Relaxed structures from a DFT study of gaseous Pt(CO)3(PH3); name: tricarbonyl(phosphine)platinum

They can include metastable forms and fragments. An ion may have rearranged or come apart. Learned potentials proposed many of the starting structures.

The neutral form of Pt(CO)3(PH3) (3 C, 3 H, 3 O, 1 P and 1 Pt atoms, singlet), relaxed in ωB97X-D3(BJ):
11
pbc="F F F"
Pt -0.619 0.228 -0.034
C -1.774 -1.355 -0.124
O -2.439 -2.276 -0.174
C -0.703 1.325 -1.659
O -0.744 1.96 -2.601
C -0.91 1.276 1.599
O -1.076 1.881 2.547
P 1.571 -0.577 0.085
H 2.502 -0.233 -0.913
H 2.379 -0.263 1.194
H 1.812 -1.964 0.079

The cation of Pt(CO)3(PH3) (3 C, 3 H, 3 O, 1 P and 1 Pt atoms, charge +1, doublet), relaxed in ωB97X-D3(BJ):
11
pbc="F F F"
Pt -0.502 0.295 -0.101
C -1.478 -1.325 -0.718
O -1.933 -2.26 -1.147
C -1.426 1.561 -1.391
O -2.019 2.256 -2.042
C -0.106 1.688 1.262
O 0.229 2.492 1.974
P 1.426 -0.931 0.432
H 2.501 -0.836 -0.466
H 2.041 -0.62 1.651
H 1.267 -2.318 0.545

The anion of Pt(CO)3(PH3) (3 C, 3 H, 3 O, 1 P and 1 Pt atoms, charge -1, doublet), relaxed in ωB97X-D3(BJ):
11
pbc="F F F"
Pt -1.319 0.518 -0.191
C -2.54 -0.946 -0.115
O -3.273 -1.842 -0.068
C -0.454 0.959 -1.832
O 0.089 1.216 -2.823
C -0.95 1.541 1.376
O -0.71 2.154 2.33
P 2.386 -1.445 0.461
H 1.072 -0.925 0.311
H 2.83 -0.38 1.282
H 2.87 -0.85 -0.73
